Relaxed surfaces of Bi8Se3 (R-3m)

Miller indices refer to the conventional cell with roughly a = 4.4 Å, c = 64.7 Å. A slab's termination, or an adsorbate's site, needn't be the most stable one. Unless it was free, the lattice is the bulk crystal's, which may come from another functional.

A (0 1 -1 23) slab (40 Bi and 15 Se atoms), relaxed in r2SCAN+rVV10 with the first 19 atoms held:
55
Lattice="4.3666 0 0 2.1833 36.1239 0 0 0 25.6708" pbc="T T F"
Bi 2.183 30.912 10.877
Bi 4.367 23.298 11.199
Bi 4.367 13.918 11.257
Se 4.367 4.855 11.742
Se 2.183 15.798 11.673
Bi 2.183 6.734 12.158
Bi 4.367 33.478 12.216
Bi 2.183 25.864 12.538
Se 4.367 8.809 12.835
Bi 2.183 35.493 12.814
Bi 4.367 18.248 12.857
Bi 4.367 27.877 13.133
Bi 2.183 10.883 13.513
Bi 2.183 20.263 13.455
Se 4.367 12.763 13.929
Se 2.183 1.82 13.998
Bi 4.367 3.699 14.413
Bi 2.183 30.443 14.472
Bi 4.367 22.829 14.794
Se 4.367 10.753 7.284
Bi 2.184 12.608 7.776
Bi 2.183 3.472 7.9
Bi 2.184 32.138 8.097
Se 4.367 14.596 8.489
Bi 4.367 24.579 8.46
Bi 4.366 5.342 8.785
Bi 4.367 34.018 8.879
Bi 2.184 16.912 9.116
Bi 2.184 26.465 9.265
Se 2.183 7.882 9.491
Se 4.368 18.614 9.552
Bi 4.366 0.421 9.946
Bi 4.367 9.705 9.884
Bi 4.366 28.972 10.22
Se 2.183 11.875 10.527
Bi 2.183 21.315 10.549
Bi 2.183 2.35 10.709
Bi 2.184 15.267 14.961
Se 2.184 5.742 15.144
Bi 4.367 32.426 15.122
Bi 2.184 24.769 15.451
Bi 4.367 17.196 15.725
Bi 4.366 7.912 15.787
Se 2.182 35.127 16.119
Se 2.184 9.736 16.18
Bi 4.366 27.277 16.405
Bi 2.183 0.705 16.555
Bi 2.183 19.723 16.792
Bi 4.367 12.275 16.886
Se 4.366 3.021 17.182
Bi 2.183 29.163 17.211
Bi 4.366 21.603 17.573
Bi 2.184 14.145 17.771
Bi 2.183 5.009 17.895
Se 4.366 6.864 18.387

A (1 0 -1 16) slab (64 Bi and 24 Se atoms), relaxed in r2SCAN+rVV10 with the first 32 atoms held:
88
Lattice="8.7332 0 0 0 29.5153 0 0 0 25.504" pbc="T T F"
Bi 0 22.49 10.961
Bi 4.367 22.49 10.961
Bi 0 26.115 11.022
Bi 4.367 26.115 11.022
Bi 2.183 9.282 11.238
Bi 6.55 9.282 11.238
Bi 0 29.066 11.713
Bi 4.367 29.066 11.713
Se 0 3.034 11.906
Se 4.367 3.034 11.906
Se 2.183 12.067 12.084
Se 6.55 12.067 12.084
Bi 2.183 15.551 12.277
Bi 6.55 15.551 12.277
Bi 0 5.819 12.752
Bi 4.367 5.819 12.752
Bi 2.183 18.502 12.968
Bi 6.55 18.502 12.968
Bi 2.183 22.127 13.028
Bi 6.55 22.127 13.028
Se 0 8.843 13.375
Se 4.367 8.843 13.375
Bi 2.183 25.074 13.722
Bi 6.55 25.074 13.722
Bi 2.183 28.7 13.783
Bi 6.55 28.7 13.783
Bi 0 11.866 13.999
Bi 4.367 11.866 13.999
Bi 2.183 2.135 14.474
Bi 6.55 2.135 14.474
Se 2.183 5.619 14.667
Se 6.55 5.619 14.667
Bi 2.248 13.559 7.204
Bi 6.487 13.589 7.194
Bi 2.823 16.581 7.4
Bi 5.894 16.609 7.395
Bi 8.595 0.996 7.669
Bi 1.515 23.397 7.657
Bi 7.187 23.42 7.673
Se 0.018 3.688 7.921
Se 4.255 3.978 8.014
Bi 2.104 20.303 8.109
Bi 6.61 20.309 8.125
Bi 0.698 6.95 8.389
Bi 3.917 6.704 8.455
Bi 2.128 26.148 8.929
Bi 6.6 26.193 8.928
Se 6.443 0.671 9.174
Se 0.162 9.528 9.249
Bi 8.726 13.183 9.223
Bi 4.374 13.022 9.312
Se 1.855 0.374 9.454
Se 4.319 9.596 9.451
Bi 6.421 3.418 9.867
Bi 2.159 3.153 9.952
Bi 4.366 16.054 9.96
Bi 4.354 19.635 10.045
Bi 8.727 19.564 10.126
Bi 0.001 16.035 10.199
Se 2.106 6.224 10.601
Se 6.567 6.357 10.754
Se 8.731 14.714 14.093
Se 4.381 14.716 14.816
Bi 4.366 18.089 14.999
Bi 0 17.996 15.053
Bi 2.032 8.222 15.566
Bi 6.622 8.365 15.551
Bi 4.428 24.923 15.823
Bi 8.71 24.97 15.82
Bi 4.37 20.961 15.904
Bi 8.725 20.907 15.95
Se 2.303 11.44 16.138
Se 6.4 11.385 16.184
Bi 5.255 27.85 16.4
Bi 8.695 1.576 16.483
Bi 4.445 1.844 16.598
Bi 2.853 14.982 17.12
Bi 8.199 27.713 17.082
Bi 5.392 4.711 17.207
Bi 5.837 14.96 17.162
Se 8.648 7.475 17.302
Se 4.344 8.092 17.388
Se 6.881 17.445 17.613
Se 1.83 17.466 17.644
Bi 8.267 4.461 17.793
Bi 4.304 10.822 17.785
Bi 2.227 20.143 17.909
Bi 6.499 20.129 17.911

A (1 0 -1 16) slab (64 Bi and 24 Se atoms), relaxed in r2SCAN+rVV10 with the first 32 atoms held:
88
Lattice="8.7332 0 0 0 29.5153 0 0 0 25.504" pbc="T T F"
Bi 0 22.49 10.961
Bi 4.367 22.49 10.961
Bi 0 26.115 11.022
Bi 4.367 26.115 11.022
Bi 2.183 9.282 11.238
Bi 6.55 9.282 11.238
Bi 0 29.066 11.713
Bi 4.367 29.066 11.713
Se 0 3.034 11.906
Se 4.367 3.034 11.906
Se 2.183 12.067 12.084
Se 6.55 12.067 12.084
Bi 2.183 15.551 12.277
Bi 6.55 15.551 12.277
Bi 0 5.819 12.752
Bi 4.367 5.819 12.752
Bi 2.183 18.502 12.968
Bi 6.55 18.502 12.968
Bi 2.183 22.127 13.028
Bi 6.55 22.127 13.028
Se 0 8.843 13.375
Se 4.367 8.843 13.375
Bi 2.183 25.074 13.722
Bi 6.55 25.074 13.722
Bi 2.183 28.7 13.783
Bi 6.55 28.7 13.783
Bi 0 11.866 13.999
Bi 4.367 11.866 13.999
Bi 2.183 2.135 14.474
Bi 6.55 2.135 14.474
Se 2.183 5.619 14.667
Se 6.55 5.619 14.667
Bi 2.241 13.603 7.178
Bi 6.487 13.632 7.166
Bi 2.818 16.622 7.42
Bi 5.886 16.648 7.408
Bi 1.511 23.414 7.635
Bi 8.601 0.997 7.662
Bi 7.188 23.438 7.651
Se 0.02 3.691 7.919
Se 4.253 3.968 8.011
Bi 2.103 20.323 8.091
Bi 6.612 20.332 8.104
Bi 3.899 6.691 8.442
Bi 0.684 6.937 8.398
Bi 2.128 26.154 8.928
Bi 6.602 26.199 8.925
Se 6.45 0.679 9.172
Se 0.159 9.521 9.249
Bi 8.722 13.2 9.197
Bi 4.373 13.017 9.269
Se 1.862 0.382 9.442
Se 4.316 9.59 9.452
Bi 6.429 3.421 9.867
Bi 2.163 3.15 9.951
Bi 4.367 16.023 9.969
Bi 4.356 19.645 10.019
Bi 8.726 19.576 10.105
Bi 0 16.039 10.202
Se 2.117 6.225 10.601
Se 6.568 6.363 10.755
Se 0.002 14.703 14.105
Se 4.379 14.73 14.805
Bi 0.001 17.975 15.046
Bi 4.365 18.086 14.997
Bi 6.629 8.359 15.549
Bi 2.024 8.218 15.568
Bi 4.427 24.926 15.822
Bi 8.708 24.937 15.82
Bi 4.371 20.941 15.937
Bi 8.73 20.869 15.981
Se 6.403 11.399 16.19
Se 2.309 11.462 16.156
Bi 5.261 27.841 16.416
Bi 8.696 1.598 16.486
Bi 4.444 1.843 16.594
Bi 2.858 14.896 17.108
Bi 5.866 14.904 17.131
Bi 8.204 27.681 17.062
Bi 5.369 4.706 17.229
Se 8.655 7.472 17.298
Se 4.353 8.097 17.383
Se 1.86 17.387 17.603
Se 6.883 17.383 17.62
Bi 8.247 4.447 17.807
Bi 4.312 10.819 17.794
Bi 2.234 20.072 17.922
Bi 6.499 20.067 17.928

A (10-14) slab (24 Bi and 9 Se atoms), relaxed in r2SCAN+rVV10 with the first 11 atoms held:
33
Lattice="4.3666 0 0 0 22.1316 0 0 0 25.0164" pbc="T T F"
Se 2.183 0.862 10.912
Se 0 4.3 11.402
Bi 2.183 8.573 11.697
Bi 0 13.031 11.948
Bi 2.183 17.493 12.199
Bi 0 21.546 12.545
Bi 2.183 3.171 12.961
Bi 0 7.223 13.307
Bi 2.183 11.685 13.558
Bi 0 16.143 13.81
Se 2.183 20.416 14.104
Se 0 0.044 7.49
Se 2.183 3.772 7.816
Bi 0 8.118 7.842
Bi 2.183 12.503 8.144
Bi 0 16.835 8.463
Bi 2.183 20.981 8.861
Bi 0 2.54 9.068
Bi 2.183 6.591 9.281
Bi 0 10.932 9.548
Bi 2.183 15.268 9.952
Se 0 19.021 10.063
Se 0 1.485 14.303
Bi 0 4.504 15.51
Bi 0 9.752 15.639
Se 2.183 6.375 15.697
Bi 2.183 13.873 15.91
Bi 2.183 0.047 16.241
Bi 0 17.981 16.295
Bi 2.183 8.538 17.377
Bi 0 12.374 17.403
Se 0 20.981 17.501
Bi 2.183 16.487 17.757

A (10-14) slab (24 Bi and 9 Se atoms), relaxed in r2SCAN+rVV10 with the first 11 atoms held:
33
Lattice="4.3666 0 0 0 22.1316 0 0 0 25.0164" pbc="T T F"
Se 2.183 0.862 10.912
Se 0 4.3 11.402
Bi 2.183 8.573 11.697
Bi 0 13.031 11.948
Bi 2.183 17.493 12.199
Bi 0 21.546 12.545
Bi 2.183 3.171 12.961
Bi 0 7.223 13.307
Bi 2.183 11.685 13.558
Bi 0 16.143 13.81
Se 2.183 20.416 14.104
Se 0 0.072 7.468
Se 2.183 3.781 7.812
Bi 0 8.121 7.841
Bi 2.183 12.471 8.151
Bi 0 17.015 8.549
Bi 2.183 21.014 8.84
Bi 0 2.552 9.064
Bi 2.183 6.596 9.285
Bi 0 10.909 9.552
Bi 2.183 15.348 9.934
Se 0 19.18 10.206
Se 0 1.497 14.334
Bi 0 4.519 15.459
Se 2.183 6.394 15.709
Bi 0 9.767 15.678
Bi 2.183 13.856 15.929
Bi 2.183 0.025 16.247
Bi 0 17.955 16.306
Bi 2.183 8.537 17.404
Bi 0 12.377 17.441
Se 0 20.962 17.507
Bi 2.183 16.453 17.769

A (0 1 -1 20) slab (40 Bi and 15 Se atoms), relaxed in r2SCAN+rVV10 with the first 34 atoms held:
55
Lattice="4.3666 0 0 0 33.1657 0 0 0 30.6456" pbc="T T F"
Bi 2.183 27.165 11.51
Bi 0 29.213 11.966
Se 0 6.15 12.144
Bi 0 19.588 12.346
Bi 2.183 8.053 12.431
Bi 2.183 21.639 12.805
Se 0 10.169 12.966
Bi 2.183 31.865 13.128
Bi 2.183 12.285 13.502
Bi 0 0.75 13.587
Se 0 14.189 13.788
Bi 0 24.291 13.967
Bi 2.183 26.339 14.423
Se 2.183 3.275 14.601
Bi 2.183 16.714 14.803
Bi 0 5.179 14.888
Bi 0 18.765 15.262
Se 2.183 7.295 15.423
Bi 0 28.99 15.585
Bi 0 9.41 15.959
Bi 2.183 31.041 16.044
Se 2.183 11.314 16.246
Bi 2.183 21.416 16.424
Bi 0 23.464 16.88
Se 0 0.401 17.058
Bi 2.183 2.304 17.345
Bi 0 13.839 17.26
Bi 2.183 15.89 17.719
Se 0 4.42 17.881
Bi 2.183 26.116 18.042
Bi 2.183 6.536 18.416
Bi 0 28.167 18.501
Se 0 8.439 18.703
Bi 0 18.542 18.881
Se 0 11.662 7.277
Bi 2.183 13.522 7.651
Se 0 15.652 8.14
Bi 2.183 17.926 8.808
Se 0 19.659 9.174
Se 2.183 8.882 9.66
Bi 0 10.692 9.922
Bi 2.183 22.599 9.946
Se 2.183 12.963 10.41
Bi 0 24.525 10.687
Bi 0 15.065 10.92
Se 2.183 16.962 11.424
Bi 2.183 10.879 19.202
Bi 2.183 20.545 19.497
Bi 0 12.756 20.087
Bi 0 23.269 20.272
Bi 2.183 15.449 20.882
Bi 2.183 25.246 20.937
Bi 0 17.342 21.67
Bi 2.183 20.131 22.648
Bi 0 22.126 23.113

A (0 1 -1 11) slab (32 Bi and 12 Se atoms), relaxed in r2SCAN+rVV10 with the first 22 atoms held:
44
Lattice="4.3666 0 0 2.1833 25.6251 0 0 0 24.7381" pbc="T T F"
Se 4.367 11.295 10.41
Bi 4.367 16.102 10.505
Bi 2.183 9.389 10.683
Bi 2.183 14.005 10.655
Bi 4.367 21.068 10.703
Se 4.367 7.209 10.779
Bi 2.183 0.413 10.903
Bi 2.183 5.029 10.875
Bi 2.183 18.975 10.855
Se 4.367 3.123 11.148
Bi 2.183 23.941 11.053
Se 2.183 9.249 13.59
Bi 2.183 14.056 13.685
Bi 4.367 11.959 13.835
Bi 4.367 7.343 13.863
Bi 2.183 19.022 13.883
Se 2.183 5.163 13.959
Bi 4.367 16.929 14.035
Bi 4.367 2.982 14.055
Bi 2.183 23.992 14.083
Bi 4.367 21.895 14.233
Se 2.183 1.077 14.328
Bi 4.366 16.432 7.496
Bi 4.365 11.531 7.658
Se 2.183 13.335 7.667
Bi 2.183 18.493 7.701
Bi 4.366 21.438 7.68
Bi 4.366 7.127 7.816
Se 2.184 9.233 7.825
Bi 2.184 0.68 7.88
Bi 2.183 23.484 7.928
Se 2.184 5.247 8.011
Bi 4.367 2.732 8.205
Bi 2.183 9.64 16.533
Se 4.366 7.124 16.727
Bi 2.183 14.513 16.81
Se 4.366 3.139 16.914
Bi 2.184 5.245 16.922
Bi 4.366 11.692 16.858
Bi 2.184 19.504 17.037
Bi 2.185 0.841 17.08
Bi 4.367 16.559 17.058
Se 2.183 24.662 17.071
Bi 4.367 21.565 17.242

A (1 2 -3 14) slab (64 Bi and 24 Se atoms), relaxed in r2SCAN+rVV10 with the first 33 atoms held:
88
Lattice="11.553 0 0 0 22.5583 0 0 0 25.1501" pbc="T T F"
Bi 0 5.547 10.695
Bi 9.077 7.291 10.736
Bi 6.602 9.921 11.051
Bi 4.126 11.668 11.093
Bi 10.728 15.644 11.326
Se 1.65 14.113 11.351
Se 8.252 17.487 11.398
Se 3.301 20.86 11.445
Bi 5.776 19.33 11.469
Bi 0.825 0.747 11.703
Bi 9.903 2.495 11.745
Bi 7.427 5.125 12.06
Bi 4.951 6.868 12.101
Bi 2.476 9.498 12.416
Bi 0 11.246 12.459
Se 9.077 13.691 12.717
Bi 6.602 15.221 12.692
Se 4.126 17.064 12.763
Bi 1.65 18.907 12.835
Se 10.728 20.438 12.81
Bi 8.252 0.324 13.068
Bi 5.776 2.072 13.11
Bi 3.301 4.702 13.425
Bi 0.825 6.445 13.466
Bi 9.903 9.076 13.782
Bi 7.427 10.823 13.824
Se 4.951 13.268 14.082
Bi 2.476 14.799 14.057
Se 0 16.642 14.129
Bi 9.077 18.484 14.2
Se 6.602 20.015 14.175
Bi 4.126 22.46 14.433
Bi 1.65 1.649 14.476
Se 2.364 15.245 7.417
Bi 0.059 16.638 7.384
Se 8.979 18.676 7.509
Bi 6.532 20.441 7.61
Bi 1.466 1.919 7.732
Se 4.272 22.219 7.783
Bi 10.924 4.061 7.912
Bi 8.078 6.459 7.992
Bi 5.885 8.421 8.174
Bi 2.9 10.38 8.649
Se 9.936 14.885 8.643
Bi 7.482 16.544 8.643
Se 5.133 18.382 8.711
Bi 0.914 12.603 8.788
Bi 2.485 20.444 8.814
Se 0.279 22.107 8.755
Bi 9.018 1.971 8.896
Bi 1.374 7.653 8.857
Bi 4.048 6.278 9.21
Bi 6.72 3.887 9.256
Bi 10.579 10.432 9.695
Se 5.62 14.516 9.923
Bi 3.283 16.007 9.899
Se 0.67 17.863 9.855
Bi 9.823 19.667 9.982
Bi 5.055 1.334 10.127
Se 7.407 21.292 10.089
Bi 8.291 12.364 10.26
Bi 2.531 2.92 10.382
Bi 10.654 4.392 14.952
Bi 5.741 8.701 15.152
Bi 8.113 5.979 15.275
Bi 3.216 10.32 15.267
Se 0.791 12.913 15.267
Se 7.268 16.024 15.416
Se 2.516 19.616 15.355
Bi 0.007 21.681 15.38
Bi 4.71 17.901 15.473
Bi 10.241 14.585 15.764
Bi 9.155 0.875 15.895
Bi 6.499 3.256 15.883
Bi 1.537 7.789 16.209
Bi 4.226 5.201 16.293
Bi 10.844 9.753 16.574
Se 8.078 12.274 16.634
Bi 5.803 13.921 16.573
Se 3.213 15.821 16.586
Se 9.99 19.135 16.71
Bi 7.287 21.24 16.795
Bi 0.336 17.137 16.867
Bi 5.12 0.723 17.206
Bi 2.313 3.143 17.294
Bi 0.262 5.245 17.625
Bi 8.873 7.82 17.73
Bi 6.797 10.027 17.695

A (1 2 -3 14) slab (64 Bi and 24 Se atoms), relaxed in r2SCAN+rVV10 with the first 33 atoms held:
88
Lattice="11.553 0 0 0 22.5583 0 0 0 25.1501" pbc="T T F"
Bi 0 5.547 10.695
Bi 9.077 7.291 10.736
Bi 6.602 9.921 11.051
Bi 4.126 11.668 11.093
Bi 10.728 15.644 11.326
Se 1.65 14.113 11.351
Se 8.252 17.487 11.398
Se 3.301 20.86 11.445
Bi 5.776 19.33 11.469
Bi 0.825 0.747 11.703
Bi 9.903 2.495 11.745
Bi 7.427 5.125 12.06
Bi 4.951 6.868 12.101
Bi 2.476 9.498 12.416
Bi 0 11.246 12.459
Se 9.077 13.691 12.717
Bi 6.602 15.221 12.692
Se 4.126 17.064 12.763
Bi 1.65 18.907 12.835
Se 10.728 20.438 12.81
Bi 8.252 0.324 13.068
Bi 5.776 2.072 13.11
Bi 3.301 4.702 13.425
Bi 0.825 6.445 13.466
Bi 9.903 9.076 13.782
Bi 7.427 10.823 13.824
Se 4.951 13.268 14.082
Bi 2.476 14.799 14.057
Se 0 16.642 14.129
Bi 9.077 18.484 14.2
Se 6.602 20.015 14.175
Bi 4.126 22.46 14.433
Bi 1.65 1.649 14.476
Se 2.391 15.281 7.412
Bi 0.084 16.687 7.402
Se 9.008 18.705 7.505
Bi 6.537 20.528 7.642
Bi 1.479 1.948 7.738
Se 4.27 22.238 7.778
Bi 10.949 4.096 7.903
Bi 8.1 6.475 7.978
Bi 5.877 8.402 8.159
Se 9.949 14.912 8.635
Bi 2.901 10.361 8.653
Bi 7.519 16.599 8.69
Se 5.146 18.422 8.685
Bi 1.391 7.623 8.839
Bi 0.929 12.596 8.792
Bi 2.49 20.426 8.819
Se 0.263 22.071 8.782
Bi 9.067 1.971 8.883
Bi 4.064 6.248 9.214
Bi 6.755 3.883 9.256
Bi 10.588 10.439 9.697
Se 5.634 14.523 9.925
Bi 3.303 16.012 9.892
Se 0.673 17.886 9.868
Bi 9.881 19.755 9.929
Bi 5.068 1.353 10.113
Se 7.423 21.327 10.117
Bi 8.291 12.364 10.253
Bi 2.537 2.927 10.383
Bi 10.649 4.396 14.962
Bi 5.732 8.695 15.148
Bi 8.109 5.99 15.272
Bi 3.192 10.289 15.269
Se 0.799 12.907 15.276
Se 7.283 16.037 15.421
Se 2.502 19.62 15.35
Bi 11.551 21.703 15.371
Bi 4.691 17.902 15.473
Bi 10.222 14.544 15.753
Bi 9.155 0.904 15.889
Bi 6.482 3.281 15.884
Bi 1.511 7.772 16.213
Bi 4.193 5.209 16.302
Bi 10.827 9.76 16.576
Bi 5.835 13.948 16.559
Se 3.218 15.823 16.598
Se 8.085 12.263 16.654
Se 9.966 19.104 16.718
Bi 7.282 21.259 16.777
Bi 0.307 17.1 16.869
Bi 5.108 0.725 17.202
Bi 2.286 3.143 17.304
Bi 0.209 5.217 17.654
Bi 8.861 7.816 17.736
Bi 6.771 10.007 17.696

A (1 2 -3 14) slab (64 Bi and 24 Se atoms), relaxed in r2SCAN+rVV10 with the first 32 atoms held:
88
Lattice="11.553 0 0 0 22.5583 0 0 0 25.3423" pbc="T T F"
Se 9.077 1.26 10.67
Bi 0 22.288 10.695
Bi 6.602 3.705 10.928
Bi 4.126 5.453 10.97
Bi 1.65 8.083 11.285
Bi 10.728 9.826 11.326
Bi 8.252 12.457 11.642
Bi 5.776 14.204 11.684
Se 3.301 16.649 11.942
Bi 0.825 18.18 11.917
Se 4.951 0.838 12.035
Se 9.903 20.023 11.988
Bi 7.427 21.865 12.06
Bi 2.476 3.283 12.293
Bi 0 5.03 12.335
Bi 9.077 7.66 12.651
Bi 6.602 9.404 12.692
Bi 4.126 12.034 13.007
Bi 1.65 13.782 13.049
Se 10.728 16.226 13.307
Bi 8.252 17.757 13.282
Se 0.825 0.415 13.401
Se 5.776 19.6 13.354
Bi 3.301 21.443 13.425
Bi 9.903 2.86 13.659
Bi 7.427 4.608 13.701
Bi 4.951 7.238 14.016
Bi 2.476 8.981 14.057
Bi 0 11.611 14.372
Bi 9.077 13.359 14.415
Bi 4.126 17.335 14.648
Se 6.602 15.804 14.673
Bi 8.842 13.546 7.661
Bi 7.604 10.727 7.842
Bi 6.701 15.683 7.849
Bi 1.064 11.107 7.873
Se 4.033 17.933 7.972
Bi 1.668 19.352 7.994
Se 5.837 2.07 8.139
Se 10.793 21.338 8.144
Bi 8.254 0.712 8.155
Bi 3.095 4.391 8.383
Bi 10.226 9.241 8.44
Bi 0.953 6.535 8.587
Bi 4.905 13.472 8.898
Bi 9.256 19.247 9.086
Se 0.006 17.531 9.16
Bi 2.657 15.465 9.299
Bi 4.203 0.35 9.403
Bi 10.553 4.437 9.507
Se 6.779 20.996 9.492
Se 1.926 2.037 9.58
Bi 5.939 8.837 9.573
Bi 8.114 6.202 9.958
Bi 3.233 10.334 9.994
Bi 0.86 13.106 10.121
Se 7.341 16.985 10.219
Bi 9.818 14.626 10.263
Bi 5.04 18.7 10.465
Se 2.379 20.368 10.571
Se 1.747 19.255 14.772
Bi 10.639 20.923 14.877
Se 8.338 0.079 15.123
Bi 5.861 2.438 15.079
Bi 3.266 3.958 15.222
Bi 0.894 6.73 15.348
Bi 7.566 10.862 15.384
Bi 9.74 8.227 15.77
Bi 5.126 12.627 15.835
Se 2.2 15.027 15.762
Bi 11.476 16.715 15.939
Se 8.9 18.626 15.851
Bi 1.469 1.6 16.043
Se 4.12 22.091 16.182
Bi 6.423 20.376 16.257
Bi 10.774 3.592 16.445
Bi 3.173 10.529 16.755
Bi 5.453 7.823 16.902
Bi 1.031 12.673 16.96
Se 9.842 14.994 17.203
Bi 7.425 16.352 17.187
Se 4.886 18.285 17.198
Bi 2.458 20.271 17.349
Se 0.094 21.69 17.371
Bi 8.978 1.381 17.493
Bi 3.062 5.957 17.47
Bi 8.075 6.337 17.5
Bi 6.837 3.518 17.681

A (1 2 -3 14) slab (64 Bi and 24 Se atoms), relaxed in r2SCAN+rVV10 with the first 32 atoms held:
88
Lattice="11.553 0 0 0 22.5583 0 0 0 25.3423" pbc="T T F"
Se 9.077 1.26 10.67
Bi 0 22.288 10.695
Bi 6.602 3.705 10.928
Bi 4.126 5.453 10.97
Bi 1.65 8.083 11.285
Bi 10.728 9.826 11.326
Bi 8.252 12.457 11.642
Bi 5.776 14.204 11.684
Se 3.301 16.649 11.942
Bi 0.825 18.18 11.917
Se 4.951 0.838 12.035
Se 9.903 20.023 11.988
Bi 7.427 21.865 12.06
Bi 2.476 3.283 12.293
Bi 0 5.03 12.335
Bi 9.077 7.66 12.651
Bi 6.602 9.404 12.692
Bi 4.126 12.034 13.007
Bi 1.65 13.782 13.049
Se 10.728 16.226 13.307
Bi 8.252 17.757 13.282
Se 0.825 0.415 13.401
Se 5.776 19.6 13.354
Bi 3.301 21.443 13.425
Bi 9.903 2.86 13.659
Bi 7.427 4.608 13.701
Bi 4.951 7.238 14.016
Bi 2.476 8.981 14.057
Bi 0 11.611 14.372
Bi 9.077 13.359 14.415
Bi 4.126 17.335 14.648
Se 6.602 15.804 14.673
Bi 8.836 13.546 7.671
Bi 6.68 15.657 7.831
Bi 7.59 10.726 7.866
Bi 1.055 11.1 7.883
Se 4.025 17.923 7.975
Bi 1.68 19.369 7.979
Se 5.807 2.056 8.127
Se 10.738 21.326 8.138
Bi 8.174 0.603 8.178
Bi 3.077 4.38 8.395
Bi 10.213 9.239 8.44
Bi 0.951 6.53 8.581
Bi 4.899 13.443 8.896
Se 0.037 17.548 9.144
Bi 9.249 19.22 9.109
Bi 2.635 15.412 9.268
Bi 4.169 0.343 9.41
Bi 10.557 4.427 9.512
Se 6.79 20.993 9.457
Se 1.886 2 9.59
Bi 5.919 8.832 9.588
Bi 8.115 6.188 9.946
Bi 3.233 10.343 10.007
Bi 0.829 13.102 10.133
Se 7.293 16.973 10.227
Bi 9.8 14.647 10.267
Bi 4.984 18.647 10.478
Se 2.373 20.38 10.576
Se 1.753 19.242 14.766
Bi 10.695 20.976 14.864
Se 8.386 0.091 15.116
Bi 5.879 2.417 15.075
Bi 3.297 3.963 15.209
Bi 0.893 6.721 15.336
Bi 7.564 10.876 15.396
Bi 9.76 8.232 15.754
Bi 5.122 12.637 15.83
Se 2.24 15.064 15.752
Bi 11.51 16.721 15.932
Se 8.889 18.629 15.885
Bi 1.491 1.652 16.074
Bi 6.43 20.403 16.233
Se 4.089 22.075 16.198
Bi 10.78 3.621 16.446
Bi 3.175 10.534 16.761
Bi 5.466 7.825 16.902
Bi 1.049 12.684 16.947
Se 9.872 15.008 17.215
Bi 7.505 16.461 17.164
Se 4.941 18.296 17.204
Bi 2.446 20.253 17.363
Se 0.101 21.7 17.367
Bi 8.999 1.407 17.512
Bi 3.071 5.964 17.459
Bi 8.089 6.338 17.477
Bi 6.843 3.518 17.672
